Relaxed structures: Fm-3m NaBr(100) on Fm-3m SrO(100)

4 cells of NaBr(100) on 5 of SrO(100), with [01-1] along [01-3]; the film is strained by −2.3% and −2.3% in the plane and +1.1% along its normal. The learned potential PET-MAD placed the film on the substrate, for up to three pairs of terminations. DFT then relaxed up to 6 Å on each side of the interface, with the rest of the substrate held and the rest of the film rigid, and the same atoms of each slab alone.

The interface (28 Br, 28 Na, 35 O and 35 Sr atoms), relaxed in r2SCAN+rVV10:
126
Lattice="3.6408 7.2816 0 -7.2816 3.6408 0 0 0 50.4" pbc="T T F"
Sr 0 0 6.838
Sr -3.641 3.641 6.838
Sr 0 3.641 6.838
Sr -3.641 7.282 6.838
Sr 0 7.282 6.838
O -1.821 1.816 6.908
O -5.462 5.457 6.908
O -1.822 5.457 6.908
O 1.819 5.457 6.908
O -1.822 9.098 6.908
O -0.001 0.001 9.389
Sr -1.82 1.822 9.388
O -3.642 3.642 9.389
O -0.001 3.642 9.389
Sr -5.461 5.463 9.388
Sr -1.82 5.463 9.388
Sr 1.821 5.463 9.388
O -3.642 7.283 9.389
O -0.001 7.283 9.389
Sr -1.82 9.104 9.388
Sr 0 0 11.969
O -1.82 1.82 11.969
Sr -3.641 3.641 11.969
Sr 0 3.641 11.969
O -5.461 5.461 11.969
O -1.82 5.461 11.969
O 1.82 5.461 11.969
Sr -3.641 7.282 11.969
Sr 0 7.282 11.969
O -1.82 9.102 11.969
O 0 0 14.544
Sr -1.82 1.82 14.544
O -3.641 3.641 14.544
O 0 3.641 14.544
Sr -5.461 5.461 14.544
Sr -1.82 5.461 14.544
Sr 1.82 5.461 14.544
O -3.641 7.282 14.544
O 0 7.282 14.544
Sr -1.82 9.102 14.544
Sr 0 0 17.118
O -1.82 1.82 17.118
Sr -3.641 3.641 17.118
Sr 0 3.641 17.118
O -5.461 5.461 17.118
O -1.82 5.461 17.118
O 1.82 5.461 17.118
Sr -3.641 7.282 17.118
Sr 0 7.282 17.118
O -1.82 9.102 17.118
O 0 0 19.706
Sr -1.83 1.823 19.68
O -3.63 3.665 19.716
O -0.023 3.65 19.716
Sr -5.458 5.471 19.68
Sr -1.819 5.461 19.717
Sr 1.819 5.451 19.679
O -3.616 7.272 19.716
O -0.008 7.258 19.716
Sr -1.81 9.1 19.679
O -1.847 1.803 22.136
O 1.841 5.433 22.135
O -5.478 5.488 22.136
O -1.792 9.121 22.134
Sr 0.001 0 22.19
Sr -3.686 3.643 22.25
Sr 0.002 3.594 22.25
Sr -3.637 7.328 22.249
Sr 0.048 7.282 22.249
O -1.817 5.462 22.427
Na -1.805 5.463 24.792
Br -0.837 2.755 25.534
Br -4.508 4.502 25.534
Br 0.908 6.425 25.533
Br -2.76 8.172 25.534
Na -3.617 1.823 25.75
Na -7.259 3.643 25.84
Na -5.441 7.285 25.75
Br -3.617 1.823 28.622
Na -0.896 2.773 28.569
Br -7.258 3.643 28.649
Na -4.487 4.563 28.569
Br -1.797 5.463 28.598
Na 0.893 6.365 28.568
Br -5.438 7.284 28.622
Na -2.698 8.154 28.568
Na -3.617 1.823 31.577
Br -0.886 2.733 31.577
Na -7.258 3.643 31.577
Br -4.527 4.553 31.577
Na -1.797 5.464 31.577
Br 0.934 6.374 31.577
Na -5.437 7.284 31.577
Br -2.707 8.194 31.577
Br -3.617 1.823 34.553
Na -0.886 2.733 34.553
Br -7.258 3.643 34.553
Na -4.527 4.553 34.553
Br -1.797 5.464 34.553
Na 0.934 6.374 34.553
Br -5.437 7.284 34.553
Na -2.707 8.194 34.553
Na -3.617 1.823 37.529
Br -0.886 2.733 37.529
Na -7.258 3.643 37.529
Br -4.527 4.553 37.529
Na -1.797 5.464 37.529
Br 0.934 6.374 37.529
Na -5.437 7.284 37.529
Br -2.707 8.194 37.529
Br -3.615 1.824 40.485
Na -0.879 2.737 40.524
Br -7.255 3.644 40.485
Na -4.52 4.558 40.524
Br -1.794 5.465 40.485
Na 0.942 6.378 40.524
Br -5.435 7.285 40.485
Na -2.699 8.199 40.524
Na -3.615 1.823 43.405
Na -7.256 3.644 43.405
Na -1.795 5.464 43.405
Na -5.435 7.285 43.405
Br -0.885 2.732 43.55
Br -4.526 4.553 43.55
Br 0.935 6.373 43.55
Br -2.705 8.193 43.55

The strained slab of Fm-3m NaBr(100) alone (28 Br and 28 Na atoms), relaxed in r2SCAN+rVV10:
56
Lattice="3.6408 7.2816 0 -7.2816 3.6408 0 0 0 32" pbc="T T F"
Br -0.884 2.722 7.011
Br -4.524 4.541 7.006
Br 0.937 6.361 7.007
Br -2.703 8.181 7.02
Na -3.613 1.81 7.154
Na -7.256 3.633 7.155
Na -1.792 5.448 7.156
Na -5.433 7.271 7.16
Na -0.88 2.728 10.02
Na -4.522 4.542 10.022
Na 0.936 6.363 10.018
Na -2.699 8.193 10.014
Br -3.61 1.815 10.067
Br -7.254 3.635 10.066
Br -1.792 5.455 10.068
Br -5.431 7.274 10.066
Na -3.611 1.817 13.021
Br -0.881 2.728 13.021
Na -7.252 3.638 13.021
Br -4.521 4.548 13.021
Na -1.791 5.458 13.021
Br 0.94 6.368 13.021
Na -5.432 7.279 13.021
Br -2.701 8.189 13.021
Br -3.611 1.817 15.997
Na -0.881 2.728 15.997
Br -7.252 3.638 15.997
Na -4.521 4.548 15.997
Br -1.791 5.458 15.997
Na 0.94 6.368 15.997
Br -5.432 7.279 15.997
Na -2.701 8.189 15.997
Na -3.611 1.817 18.974
Br -0.881 2.728 18.974
Na -7.252 3.638 18.974
Br -4.521 4.548 18.974
Na -1.791 5.458 18.974
Br 0.94 6.368 18.974
Na -5.432 7.279 18.974
Br -2.701 8.189 18.974
Br -3.609 1.818 21.929
Br -7.25 3.639 21.929
Br -1.788 5.459 21.929
Br -5.429 7.279 21.929
Na -0.873 2.732 21.969
Na -4.514 4.552 21.969
Na 0.947 6.373 21.969
Na -2.693 8.193 21.969
Na -3.609 1.818 24.849
Na -7.25 3.638 24.849
Na -1.789 5.459 24.849
Na -5.43 7.279 24.849
Br -0.879 2.727 24.994
Br -4.52 4.547 24.994
Br 0.941 6.367 24.994
Br -2.7 8.188 24.994
